Relaxed crystal structures

Pm6CdIn5 (Immm), relaxed in r2SCAN:
{"group": "Immm", "cell": {"a": 5.428, "b": 7.658, "c": 16.297}, "sites": [["Pm", "4g", 0, 0.2496, 0], ["Pm", "8l", 0, 0.2502, 0.3333], ["Cd", "2b", 0, 0.5, 0.5], ["In", "2c", 0.5, 0.5, 0], ["In", "4i", 0, 0, 0.1639], ["In", "4j", 0.5, 0, 0.3337]]}

Y6CdIn5 (Immm), relaxed in r2SCAN:
{"group": "Immm", "cell": {"a": 5.301, "b": 7.498, "c": 15.917}, "sites": [["Y", "4g", 0, 0.2497, 0], ["Y", "8l", 0, 0.2502, 0.3331], ["Cd", "2b", 0, 0.5, 0.5], ["In", "2c", 0.5, 0.5, 0], ["In", "4i", 0, 0, 0.1637], ["In", "4j", 0.5, 0, 0.3336]]}

LiSc5In3 (P63/mcm), relaxed in r2SCAN:
{"group": "P6_3/mcm", "cell": {"a": 8.689, "c": 6.221}, "sites": [["Li", "2b", 0, 0, 0], ["Sc", "4d", "1/3", "2/3", 0], ["Sc", "6g", 0.3109, 0, 0.25], ["In", "6g", 0.6488, 0, 0.25]]}

Sc3Co2ZnIn3 (P-62m), relaxed in r2SCAN:
{"group": "P-62m", "cell": {"a": 7.513, "c": 3.418}, "sites": [["Sc", "3f", 0.3929, 0, 0], ["In", "3g", 0.717, 0, 0.5], ["Zn", "1a", 0, 0, 0], ["Co", "2d", "1/3", "2/3", 0.5]]}
